Relaxed structures from a DFT study of these cases:
- an O vacancy with added NH near the interface of amorphous HfO2 on amorphous In3GaZn2O8
- an O vacancy near the interface of amorphous HfO2 on amorphous In3GaZn2O8

They can include metastable forms and reference structures, such as a clean host or a free molecule. Learned potentials proposed many of the starting structures, and made any amorphous part.

A periodic cell (Ga10HHf40In30NO159Zn20, charge +3, net moment 1 μB), relaxed in r2SCAN:
261
Lattice="11 0 0 0 11 0 0 0 26.6804" pbc="T T T"
O 4.275 5.697 0.342
In 1.736 9.235 0.273
O 5.104 0.005 0.551
Ga 0.82 4.065 0.756
O 3.461 8.213 0.776
O 10.535 5.399 0.932
In 9.635 1.777 0.95
Zn 5.162 1.906 1.113
O 0.398 7.779 1.161
O 6.947 5.25 1.387
Zn 6.889 7.305 1.387
O 8.839 7.318 1.516
O 7.458 9.64 1.497
In 9.647 9.353 1.841
O 0.609 2.552 1.866
O 0.77 10.183 1.935
In 1.944 0.914 2.007
In 4.925 9.461 1.964
O 1.88 4.966 2.115
In 3.653 6.44 2.155
In 8.854 5.267 2.271
Zn 7.259 0.353 2.354
O 3.616 2.123 2.418
Ga 0.702 6.441 2.432
O 9.286 0.384 2.535
O 6.421 2.224 2.62
O 9.183 3.182 2.692
Zn 6.109 4.161 2.774
O 5.4 7.553 2.779
O 3.23 10.38 2.976
Zn 3.05 3.715 3.314
O 2.108 7.25 3.387
O 4.535 4.992 3.597
O 5.894 10.588 3.632
O 10.421 5.926 3.681
In 1.653 9.216 3.728
Zn 4.413 0.843 3.785
In 0.027 3.341 3.845
Zn 7.9 2.306 3.926
O 10.405 9.083 3.912
O 7.559 5.264 3.972
O 0.845 1.274 4.181
In 10.139 0.112 4.565
In 5.856 6.575 4.643
O 1.867 3.737 4.925
In 9.503 7.4 4.894
O 7.475 7.973 4.9
O 8.166 0.559 4.994
O 3.749 1.472 5.447
In 6.809 9.831 5.402
O 9.814 3.602 5.529
O 7.167 2.992 5.613
Ga 8.105 4.643 5.65
O 4.02 6.956 5.812
O 1.998 9.28 5.813
In 1.75 1.68 6.104
In 2.797 5.269 6.076
O 6.429 5.45 6.326
O 4.872 9.789 6.425
O 10.94 0.427 6.575
Zn 5.604 3.514 6.618
O 9.198 5.897 6.629
Ga 3.511 8.542 6.558
O 10.001 8.509 6.59
Ga 4.423 0.537 6.88
In 7.761 1.377 6.915
Zn 0.515 9.583 7.006
O 1.126 5.768 7.177
O 3.902 4.002 7.268
In 10.644 4.265 7.373
O 7.497 10.353 7.356
O 5.742 1.606 7.562
Ga 9.33 7.355 7.816
O 2.872 0.647 7.876
O 9.156 2.386 7.986
O 0.995 2.638 7.969
Zn 6.71 6.07 8.103
O 3.038 8.302 8.411
O 6.649 4.107 8.6
Zn 1.491 6.949 8.638
O 7.696 7.621 8.557
In 10.619 1.031 8.652
O 0.636 10.105 8.969
In 4.67 4.415 9.208
O 10.606 7.437 9.162
In 7.096 9.54 9.213
Zn 2.407 2.254 9.255
O 9.799 4.772 9.279
In 2.822 10.206 9.437
Zn 5.614 1.371 9.548
O 2.989 5.555 9.569
In 8.251 3.313 9.688
O 5.061 10.487 9.671
O 5.568 6.354 9.799
O 9.063 10.23 9.919
O 4.184 2.589 10.051
Ga 10.499 9.045 10.079
O 7.321 1.567 10.354
In 3.872 7.407 10.357
O 10.017 2.007 10.55
O 2.173 0.74 10.69
Ga 9.577 5.801 10.763
O 1.661 7.311 10.767
In 1.713 5.239 11.146
O 8.916 7.445 11.18
O 6.448 8.855 11.155
O 1.901 3.215 11.306
O 7.955 4.857 11.337
O 3.4 9.196 11.397
In 6.85 6.768 11.473
In 8.755 0.589 11.57
Ga 5.091 10.061 11.631
O 0.067 9.398 11.849
In 3.491 1.944 12.019
O 10.768 5.062 12.002
Zn 1.047 0.072 12.111
In 10.988 2.928 12.143
O 5.233 0.841 12.294
H 6.83 1.886 12.323
O 4.9 6.778 12.524
In 1.547 8.049 12.691
O 4.787 3.878 12.753
O 7.496 1.869 13.049
In 9.208 8.446 12.983
O 10.615 1.078 13.06
Zn 7.76 3.94 13.081
O 2.184 5.89 13.129
O 8.38 10.295 13.161
Ga 3.951 5.453 13.4
O 2.385 0.739 13.51
N 5.858 3.972 13.646
O 5.181 9.807 13.634
O 7.554 7.277 13.709
O 10.787 7.302 13.678
O 0.886 3.474 14.02
Zn 5.759 7.984 13.954
O 9.225 4.293 14.248
Hf 6.221 0.486 14.303
Hf 0.084 5.394 14.284
Zn 3.356 10.211 14.405
O 2.477 8.434 14.499
Zn 9.55 0.21 14.666
Hf 0.949 1.612 14.907
O 4.982 1.891 15.155
O 4.12 5.337 15.22
O 0.308 10.604 15.357
O 7.858 0.244 15.494
Zn 8.11 6.629 15.455
O 10.153 2.035 15.696
O 4.967 7.947 15.699
O 1.425 5.934 15.82
Hf 3.141 7.09 15.823
Hf 5.555 3.864 15.857
O 9.885 5.825 15.997
O 5.563 10.696 16.155
O 2.243 2.216 16.267
O 7.321 2.758 16.311
Hf 9.156 3.697 16.299
O 6.794 5.402 16.277
O 2.85 10.641 16.261
Hf 4.159 1.053 16.93
Hf 1.156 9.672 16.935
O 7.637 7.909 16.971
Hf 5.807 8.945 17.247
Hf 7.725 0.918 17.369
O 4.33 3.377 17.355
O 0.032 3.996 17.448
O 2.505 8.047 17.445
O 10.693 8.145 17.413
Hf 0.296 6.146 17.557
O 9.482 10.672 17.695
Hf 1.988 3.275 17.927
O 8.637 4.702 18.039
O 5.864 1.278 18.3
O 9.101 2.087 18.288
Hf 7.055 5.992 18.272
O 5.243 7.41 18.419
Hf 8.972 8.797 18.384
O 4.45 9.971 18.526
O 7.182 10.038 18.508
O 1.991 5.2 18.607
O 1.18 10.692 18.591
O 3.253 1.795 18.722
O 0.782 2.171 19.146
O 5.916 4.734 19.125
Hf 10.368 0.583 19.335
Hf 9.962 3.68 19.423
Hf 5.157 2.968 19.476
O 10.589 5.868 19.479
O 8.254 7.181 19.477
Hf 3.581 8.216 19.488
O 1.492 7.791 19.884
O 9.946 9.482 20.032
Hf 5.837 10.739 20.083
Hf 2.407 0.714 20.229
O 6.751 2.426 20.514
O 8.553 4.532 20.601
Hf 1.468 5.826 20.614
O 3.604 6.508 20.573
O 9.703 2 20.733
O 4.452 1.052 20.779
O 2.663 9.782 20.833
O 5.007 9.063 20.931
O 0.359 4.035 21.039
O 0.519 0.227 21.08
O 4.228 3.704 21.123
Hf 9.223 6.33 21.16
Hf 0.64 9.09 21.275
O 7.299 10.631 21.384
O 2.216 1.984 21.793
O 0.036 6.977 21.872
Hf 7.487 3.469 22.003
O 7.99 7.603 22.108
Hf 0.2 2.2 22.151
Hf 4.354 5.52 22.214
O 6.369 5.182 22.376
O 2.218 5.657 22.493
Hf 4.114 2.181 22.694
Hf 3.852 9.166 22.683
Hf 8.159 9.516 22.709
O 10.173 9.369 22.843
O 1.919 8.576 22.881
O 8.817 5.299 23.02
O 4.151 0.068 23.166
O 6.174 2.362 23.246
O 8.921 2.593 23.274
O 4.747 7.37 23.261
O 4.003 4.078 23.614
O 0.55 0.697 23.752
O 0.428 3.29 23.849
Hf 7.231 6.56 23.818
Hf 1.327 6.845 23.839
O 7.229 8.62 24.296
O 8.596 10.909 24.27
O 3.202 1.879 24.602
Hf 9.693 4.227 24.576
Hf 7.507 1.693 24.688
Hf 10.487 10.24 24.726
O 6.127 0.179 24.93
O 10.925 5.897 24.918
O 3.746 9.213 24.906
O 5.736 5.802 25.026
O 2.789 6.298 25.038
Hf 4.128 0.152 25.314
Hf 1.151 1.897 25.293
O 0.57 8.486 25.27
O 8.44 6.227 25.441
O 8.002 3.51 25.463
Hf 3.836 4.275 25.595
Hf 4.456 7.363 25.637
Hf 7.269 9.892 26.114
O 10.849 0.543 26.235
O 10.56 3.115 26.206
O 9.277 9.148 26.223
O 5.276 3.072 26.287
O 2.14 3.526 26.296
Zn 6.678 4.599 26.317
Hf 10.028 7.13 26.354
O 2.391 0.306 26.529
O 7.92 0.96 26.65
O 6.007 8.298 26.614

A periodic cell (Ga10HHf40In30NO159Zn20, charge +2), relaxed in r2SCAN:
261
Lattice="11 0 0 0 11 0 0 0 26.6804" pbc="T T T"
O 4.334 5.718 0.329
In 1.737 9.246 0.268
O 5.076 10.995 0.525
Ga 0.849 4.074 0.743
O 3.48 8.242 0.744
O 10.53 5.39 0.904
In 9.643 1.817 0.952
Zn 5.081 1.874 1.056
O 0.421 7.778 1.132
O 6.996 5.293 1.44
Zn 6.928 7.391 1.421
O 7.444 9.626 1.478
O 8.877 7.335 1.588
In 9.649 9.388 1.806
O 0.59 2.602 1.904
O 0.741 10.192 1.933
In 1.893 0.941 2.004
O 1.948 5.019 2.019
In 4.878 9.491 1.967
In 3.68 6.48 2.119
Zn 7.239 0.404 2.225
In 8.897 5.266 2.315
O 3.578 2.16 2.384
Ga 0.758 6.453 2.404
O 9.255 0.4 2.497
O 6.402 2.251 2.528
Zn 5.937 4.107 2.49
O 9.147 3.2 2.741
O 5.408 7.595 2.771
O 3.168 10.406 2.967
Zn 3.032 3.77 3.303
O 2.147 7.303 3.329
O 4.598 5.005 3.508
O 5.844 10.69 3.543
O 10.549 5.888 3.668
Zn 4.336 0.888 3.761
In 1.609 9.226 3.756
Zn 7.794 2.365 3.922
In 10.993 3.42 3.933
O 10.33 9.093 3.906
O 0.727 1.309 4.243
O 7.942 5.658 4.207
In 10.025 0.127 4.542
In 5.825 6.604 4.647
In 9.303 7.384 4.673
O 1.871 3.819 4.856
O 7.344 8.101 4.935
O 8.091 0.686 4.98
In 6.703 9.964 5.327
O 3.595 1.413 5.41
O 7.132 3.089 5.611
O 9.848 3.695 5.639
Ga 8.148 4.662 5.797
O 3.927 6.91 5.771
O 1.938 9.184 5.827
In 2.645 5.28 6.138
In 1.633 1.488 6.168
O 6.366 5.476 6.297
O 4.806 9.727 6.393
O 10.006 8.044 6.528
O 10.822 0.146 6.555
Zn 5.521 3.571 6.619
Ga 3.453 8.459 6.618
Ga 4.301 0.462 6.823
In 7.682 1.476 6.977
Zn 0.413 9.282 7.001
O 7.503 10.404 7.215
O 3.845 4.098 7.31
O 5.608 1.606 7.385
O 8.873 5.433 7.381
O 1.06 5.613 7.407
In 10.598 4.072 7.65
O 2.759 0.456 7.808
Ga 9.244 7.164 7.891
O 0.931 2.415 7.959
O 9.153 2.38 8.077
Zn 6.636 6.078 8.068
O 2.988 8.151 8.457
In 10.44 0.695 8.557
O 6.514 4.081 8.645
O 7.651 7.644 8.706
Zn 1.481 6.713 8.924
O 0.593 9.757 8.973
In 7.024 9.707 9.062
In 4.547 4.474 9.255
O 10.477 7.131 9.299
Zn 5.443 1.401 9.38
Zn 2.174 2.237 9.42
In 2.736 10.091 9.419
O 5.437 6.466 9.637
O 4.946 10.491 9.577
O 7.307 1.296 9.694
O 9.058 10.143 9.697
In 8.111 3.392 9.757
O 10.123 4.317 9.796
O 4.071 2.582 9.952
O 2.925 5.483 9.989
Ga 10.357 8.87 10.195
O 10.473 1.295 10.525
In 3.801 7.364 10.54
O 2.337 0.659 10.745
Ga 9.758 5.944 10.765
In 6.98 7.08 11.023
O 1.546 7.274 10.959
O 7.981 5.273 11.118
O 6.569 9.116 11.076
In 8.527 0.645 11.233
O 1.761 3.178 11.308
O 9.112 7.705 11.296
O 3.439 9.205 11.463
Ga 5.101 10.162 11.539
Zn 0.753 0.337 11.753
O 8.551 2.737 11.807
In 10.662 3.066 11.751
In 1.862 5.187 11.78
O 10.978 9.549 11.915
In 3.618 2.009 11.954
O 5.487 0.895 12.229
O 10.764 5.257 12.197
O 5.27 6.917 12.402
O 4.704 3.841 12.555
In 1.508 8.264 12.761
Zn 7.736 4.185 12.868
O 8.113 10.652 12.979
O 10.882 1.381 13.143
In 9.228 8.772 13.102
O 2.761 6.351 13.322
Ga 4.558 5.531 13.403
N 5.912 4.043 13.532
O 5.182 9.88 13.648
O 2.78 1.16 13.703
O 10.787 7.489 13.831
Zn 5.856 8.081 13.918
O 1.044 3.905 13.961
O 7.712 7.7 13.972
Hf 6.415 0.364 14.175
O 9.008 4.594 14.347
Hf 10.87 5.544 14.379
Zn 3.349 10.374 14.39
H 4.07 1.779 14.466
O 2.283 8.735 14.632
Zn 9.78 0.635 14.698
Hf 1.115 2.058 14.72
O 4.929 1.82 14.994
O 4.244 5.369 15.264
O 8.096 0.22 15.379
O 0.485 10.927 15.386
Zn 8.194 6.699 15.493
Hf 3.08 7.05 15.547
O 10.301 2.395 15.617
O 4.903 8.029 15.623
Hf 5.704 3.899 15.688
O 1.382 5.95 15.83
O 7.351 2.65 16.162
O 9.877 5.907 16.229
O 5.857 10.844 16.19
O 2.384 2.362 16.269
O 6.938 5.351 16.293
O 3.059 10.684 16.317
Hf 9.078 3.818 16.371
Hf 1.28 9.746 16.751
Hf 4.285 1.114 17.004
O 7.585 7.899 17.017
Hf 5.776 8.945 17.193
Hf 7.739 0.834 17.288
O 4.702 3.257 17.277
O 2.486 7.904 17.336
O 10.744 8.25 17.37
O 0.02 4.081 17.557
Hf 0.494 6.336 17.639
O 9.461 10.65 17.66
Hf 1.892 3.293 17.938
O 9.118 2.05 18.228
O 8.505 4.59 18.174
Hf 7.016 6.014 18.295
Hf 8.989 8.775 18.34
O 5.94 1.248 18.384
O 5.244 7.423 18.393
O 4.454 9.982 18.488
O 7.192 9.996 18.504
O 1.227 10.676 18.508
O 3.297 1.901 18.723
O 2.082 5.177 18.673
O 0.787 2.119 19.128
Hf 10.393 0.546 19.269
O 5.859 4.85 19.266
Hf 9.941 3.654 19.419
Hf 3.552 8.179 19.399
Hf 5.214 3.011 19.455
O 10.591 5.862 19.486
O 8.264 7.156 19.468
O 1.445 7.73 19.771
O 9.951 9.458 20.003
Hf 2.44 0.684 20.147
Hf 5.869 10.713 20.055
O 6.777 2.491 20.537
Hf 1.468 5.784 20.632
O 3.58 6.564 20.609
O 4.475 1.03 20.75
O 9.737 1.943 20.707
O 8.63 4.51 20.701
O 2.669 9.724 20.749
O 5.023 9.04 20.884
O 0.563 0.186 21.026
O 0.41 3.99 21.015
O 4.233 3.69 21.126
Hf 9.238 6.339 21.141
Hf 0.653 9.064 21.215
O 7.312 10.656 21.385
O 2.241 1.933 21.745
O 0.054 6.968 21.872
Hf 7.475 3.496 22.041
Hf 0.24 2.157 22.101
O 8 7.616 22.095
Hf 4.362 5.498 22.191
O 6.375 5.207 22.382
O 2.226 5.636 22.512
Hf 3.873 9.133 22.61
Hf 4.126 2.155 22.657
Hf 8.182 9.528 22.683
O 1.933 8.558 22.826
O 10.194 9.386 22.813
O 4.174 0.03 23.126
O 8.82 5.334 23.07
O 6.172 2.359 23.273
O 8.906 2.596 23.291
O 4.765 7.364 23.259
O 4.015 4.063 23.608
O 0.573 0.677 23.732
O 0.431 3.26 23.817
Hf 7.242 6.58 23.812
Hf 1.343 6.854 23.833
O 7.25 8.639 24.274
O 8.601 10.912 24.274
O 3.211 1.843 24.565
Hf 9.719 4.204 24.559
Hf 7.509 1.701 24.703
Hf 10.499 10.239 24.706
O 6.128 0.18 24.932
O 10.92 5.903 24.898
O 3.731 9.192 24.87
O 5.748 5.792 25.005
O 2.797 6.291 25.049
O 0.583 8.492 25.249
Hf 4.122 0.117 25.269
Hf 1.169 1.889 25.27
O 8.038 3.509 25.499
O 8.409 6.262 25.49
Hf 3.864 4.295 25.584
Hf 4.475 7.371 25.604
Hf 7.279 9.876 26.084
O 10.849 0.551 26.218
O 10.598 3.113 26.198
O 9.29 9.141 26.222
O 5.311 3.124 26.315
O 2.17 3.508 26.277
Zn 6.751 4.683 26.316
Hf 10.039 7.115 26.354
O 2.389 0.306 26.515
O 6.035 8.28 26.572
O 7.917 0.957 26.672

A periodic cell (Ga10HHf40In30NO159Zn20, charge +3, net moment 1 μB), relaxed in r2SCAN:
261
Lattice="11 0 0 0 11 0 0 0 26.6804" pbc="T T T"
O 4.346 5.744 0.333
In 1.72 9.252 0.265
O 5.067 0.013 0.527
Ga 0.837 4.079 0.741
O 3.467 8.266 0.74
In 9.635 1.825 0.937
O 10.507 5.389 0.905
Zn 5.035 1.884 1.066
O 0.411 7.776 1.141
O 6.982 5.313 1.428
Zn 6.909 7.406 1.429
O 7.423 9.637 1.482
O 8.86 7.34 1.636
In 9.623 9.39 1.787
O 0.586 2.61 1.919
O 0.709 10.198 1.926
In 1.878 0.941 1.988
O 1.937 5.047 1.986
In 4.844 9.512 1.963
In 3.642 6.512 2.101
Zn 7.205 0.428 2.192
In 8.87 5.243 2.303
O 3.56 2.149 2.423
Zn 5.886 4.125 2.43
Ga 0.725 6.443 2.414
O 9.236 0.402 2.465
O 6.395 2.277 2.482
O 9.134 3.187 2.735
O 5.371 7.616 2.768
O 3.126 10.41 2.988
Zn 2.999 3.794 3.261
O 2.107 7.302 3.347
O 4.569 5.022 3.478
O 5.785 10.716 3.529
O 10.508 5.858 3.666
In 1.55 9.224 3.728
Zn 4.257 0.882 3.832
Zn 7.734 2.412 3.891
In 10.971 3.397 3.943
O 10.283 9.077 3.91
O 7.887 5.612 4.22
O 0.704 1.271 4.257
In 9.962 0.125 4.478
In 5.756 6.575 4.621
In 9.221 7.36 4.596
O 1.839 3.871 4.791
O 8.009 0.666 4.882
O 7.271 8.069 4.92
In 6.623 9.928 5.277
O 3.579 1.367 5.529
O 6.982 3.079 5.599
O 9.727 3.593 5.61
Ga 8.036 4.622 5.812
O 3.856 6.917 5.762
O 1.841 9.264 5.828
In 2.602 5.257 6.125
In 1.571 1.184 6.182
O 6.287 5.493 6.311
O 4.77 9.715 6.433
O 10.653 0.05 6.519
O 9.849 7.867 6.526
Ga 3.368 8.483 6.567
In 7.641 1.432 6.81
Zn 5.437 3.561 6.776
Zn 0.212 9.171 6.919
Ga 4.327 0.454 6.959
O 7.461 10.367 7.181
O 0.927 5.522 7.308
O 3.763 4.173 7.429
O 5.648 1.585 7.531
O 8.75 5.186 7.498
In 10.568 3.921 7.559
O 2.736 0.371 7.873
O 0.803 2.23 7.913
Ga 9.063 6.968 7.867
O 8.995 2.264 8.079
Zn 6.21 6.082 8.089
O 2.914 8.109 8.388
In 10.287 0.593 8.566
O 6.254 4.147 8.705
O 7.464 7.485 8.704
Zn 1.272 6.597 8.847
O 0.437 9.736 8.871
In 6.922 9.551 8.974
O 10.307 6.993 9.236
Zn 2.142 2.005 9.296
In 2.574 9.956 9.425
Zn 5.584 1.387 9.544
In 8.031 3.583 9.527
In 4.286 4.378 9.484
O 5.043 10.477 9.579
O 8.942 10.045 9.676
O 10.069 4.204 9.793
O 3.988 2.39 9.888
O 5.236 6.389 9.868
O 2.553 5.491 9.983
Ga 10.478 8.756 10.235
O 7.26 1.841 10.368
In 3.487 7.314 10.452
O 10.223 1.268 10.57
O 2.169 0.499 10.697
O 1.246 7.775 10.667
Ga 9.825 5.914 10.777
In 7.001 7.041 10.938
O 1.649 2.958 11.127
O 8.054 5.195 11.124
O 6.582 9.047 11.096
In 8.423 0.407 11.234
O 9.151 7.649 11.342
O 3.454 9.138 11.431
In 10.633 3.065 11.572
Ga 5.097 10.078 11.573
Zn 0.684 0.414 11.89
In 3.476 1.881 11.912
In 2.034 4.806 11.95
O 10.908 9.64 12.005
O 4.105 4.04 12.127
O 10.872 5.185 12.145
O 5.306 0.841 12.232
H 5.868 3.038 12.726
In 1.559 8.309 12.674
O 6.103 6.385 12.842
O 3.023 6.555 12.752
O 10.716 1.609 13.121
Zn 7.694 5.048 13.098
In 9.327 8.777 13.146
O 8.128 10.609 13.057
Ga 4.539 5.475 13.173
N 6.695 3.317 13.267
O 2.497 0.929 13.526
O 7.431 2.263 13.528
O 5.231 9.784 13.595
O 10.943 7.415 13.753
O 1.293 3.957 13.883
Zn 6.064 8.063 14.016
Hf 6.403 0.426 14.217
O 7.929 7.841 14.22
Zn 3.425 10.367 14.335
O 9.086 4.754 14.357
Hf 10.998 5.537 14.388
O 2.374 8.671 14.583
Zn 9.709 0.839 14.695
Hf 1.178 2.059 14.696
O 4.38 5.307 14.994
O 5.137 1.954 15.091
O 0.443 0.02 15.37
O 8.078 0.357 15.452
O 10.408 2.572 15.577
Hf 3.205 7.122 15.586
Zn 8.347 6.752 15.668
O 5.026 7.98 15.667
Hf 5.711 3.865 15.809
O 1.542 5.951 15.793
O 5.797 10.774 16.146
O 2.437 2.401 16.223
O 10.044 5.951 16.247
O 6.984 5.39 16.318
O 3.061 10.708 16.254
O 7.423 2.79 16.367
Hf 9.146 3.909 16.425
Hf 1.272 9.823 16.727
Hf 4.311 1.164 16.87
O 7.647 7.93 17.105
Hf 5.845 8.981 17.243
Hf 7.791 0.936 17.348
O 2.545 7.92 17.317
O 4.661 3.448 17.352
O 10.812 8.296 17.37
O 0.125 4.135 17.58
Hf 0.626 6.386 17.658
O 9.511 10.701 17.689
Hf 1.99 3.335 17.927
O 9.237 2.12 18.219
O 8.622 4.695 18.205
O 5.934 1.294 18.312
Hf 7.066 6.05 18.344
O 5.289 7.415 18.413
Hf 9.059 8.825 18.373
O 4.502 9.963 18.514
O 7.239 10.058 18.521
O 1.275 10.724 18.479
O 3.358 1.9 18.664
O 2.183 5.214 18.685
O 0.879 2.166 19.137
Hf 10.464 0.599 19.276
O 5.973 4.833 19.324
Hf 10.048 3.712 19.436
Hf 3.625 8.202 19.432
Hf 5.247 3.015 19.48
O 10.68 5.911 19.486
O 8.326 7.199 19.508
O 1.516 7.761 19.76
O 10.017 9.502 20.02
Hf 2.5 0.721 20.127
Hf 5.906 10.748 20.061
O 6.834 2.444 20.511
Hf 1.538 5.817 20.649
O 4.514 1.073 20.738
O 9.806 1.986 20.71
O 8.701 4.527 20.715
O 3.639 6.589 20.651
O 2.717 9.76 20.755
O 5.076 9.07 20.905
O 0.626 0.217 21.019
O 0.48 4.03 21.027
O 4.287 3.71 21.145
Hf 9.294 6.364 21.16
Hf 0.71 9.098 21.222
O 7.347 10.671 21.388
O 2.291 1.962 21.736
O 0.112 6.998 21.876
Hf 7.512 3.493 22.009
Hf 0.302 2.179 22.106
O 8.037 7.625 22.107
Hf 4.408 5.514 22.23
O 6.42 5.207 22.389
O 2.267 5.656 22.534
Hf 3.91 9.156 22.623
Hf 4.156 2.174 22.675
Hf 8.212 9.539 22.682
O 1.972 8.58 22.835
O 10.227 9.409 22.808
O 4.202 0.055 23.125
O 8.864 5.364 23.081
O 6.202 2.371 23.257
O 8.918 2.617 23.286
O 4.81 7.384 23.276
O 4.039 4.069 23.628
O 0.596 0.691 23.73
O 0.453 3.276 23.824
Hf 7.268 6.591 23.814
Hf 1.358 6.875 23.838
O 7.277 8.651 24.278
O 8.62 10.925 24.271
O 3.221 1.851 24.573
Hf 9.731 4.214 24.558
Hf 7.526 1.709 24.692
Hf 10.514 10.255 24.703
O 6.138 0.193 24.933
O 10.938 5.917 24.909
O 3.752 9.208 24.864
O 5.761 5.801 25.001
O 2.809 6.308 25.057
O 0.589 8.503 25.249
Hf 4.133 0.13 25.274
Hf 1.185 1.898 25.276
O 8.055 3.507 25.508
O 8.415 6.261 25.504
Hf 3.861 4.318 25.601
Hf 4.493 7.384 25.597
Hf 7.285 9.883 26.079
O 10.858 0.561 26.217
O 10.61 3.119 26.199
O 9.295 9.143 26.229
O 5.3 3.151 26.347
O 2.178 3.508 26.296
Zn 6.762 4.688 26.303
Hf 10.043 7.112 26.357
O 2.392 0.312 26.522
O 6.038 8.293 26.569
O 7.922 0.956 26.664
